Relaxed surfaces of CdNi (Cmcm)

Miller indices refer to the conventional cell with roughly a = 2.9 Å, b = 10.2 Å, c = 4.2 Å. A slab's termination, or an adsorbate's site, needn't be the most stable one. Unless it was free, the lattice is the bulk crystal's, which may come from another functional.

A (010) slab (4 Cd and 4 Ni atoms), relaxed in RPBE:
8
Lattice="2.9202 0 0 0 4.2912 0 0 0 22.8613" pbc="T T F"
Cd 0 1.073 7.199
Ni 1.46 3.218 8.178
Ni 1.46 1.073 9.516
Cd 0 3.218 10.504
Cd 1.46 1.073 12.357
Ni 0 3.218 13.346
Ni 0 1.073 14.683
Cd 1.46 3.218 15.662

A (010) slab with H added as an adsorbate (8 Cd, 1 H and 8 Ni atoms), relaxed in RPBE with the first 8 atoms held:
17
Lattice="2.9202 4.2912 0 -2.9202 4.2912 0 0 0 22.8613" pbc="T T F"
Cd 0 1.073 5.949
Cd 0 5.364 5.949
Ni -1.46 3.218 6.928
Ni 1.46 3.218 6.928
Ni -1.46 5.364 8.266
Ni 1.46 5.364 8.266
Cd 0 3.218 9.254
Cd 0 7.51 9.254
Cd -1.46 5.26 11.068
Cd 1.46 5.519 11.243
Ni 0.197 3.245 12.076
Ni -0.197 7.536 12.076
Ni 0.209 1.07 13.528
Ni -0.209 5.361 13.528
Cd -1.46 3.002 14.303
Cd 1.46 3.473 14.491
H -1.46 5.389 14.596

A (010) slab with H added as an adsorbate (8 Cd, 1 H and 8 Ni atoms), relaxed in RPBE with the first 8 atoms held:
17
Lattice="2.9202 4.2912 0 -2.9202 4.2912 0 0 0 22.8613" pbc="T T F"
Cd 0 1.073 5.949
Cd 0 5.364 5.949
Ni -1.46 3.218 6.928
Ni 1.46 3.218 6.928
Ni -1.46 5.364 8.266
Ni 1.46 5.364 8.266
Cd 0 3.218 9.254
Cd 0 7.51 9.254
Cd -1.473 5.381 11.143
Cd 1.473 5.381 11.143
Ni 0 3.246 12.056
Ni 0 7.525 12.078
Ni 0 5.332 13.421
Ni 0 1.045 13.613
Cd -1.471 3.188 14.379
Cd 1.471 3.188 14.379
H 0 1.566 15.07

A (010) slab (8 Cd and 8 Ni atoms), relaxed in RPBE with the first 8 atoms held:
16
Lattice="2.9202 4.2912 0 -2.9202 4.2912 0 0 0 22.8613" pbc="T T F"
Cd 0 1.073 5.949
Cd 0 5.364 5.949
Ni -1.46 3.218 6.928
Ni 1.46 3.218 6.928
Ni -1.46 5.364 8.266
Ni 1.46 5.364 8.266
Cd 0 3.218 9.254
Cd 0 7.51 9.254
Cd -1.46 5.282 11.032
Cd 1.46 5.487 11.231
Ni 0.162 3.236 12.112
Ni -0.162 7.527 12.112
Ni 0.223 1.071 13.452
Ni -0.223 5.362 13.452
Cd -1.46 3.022 14.336
Cd 1.46 3.437 14.493
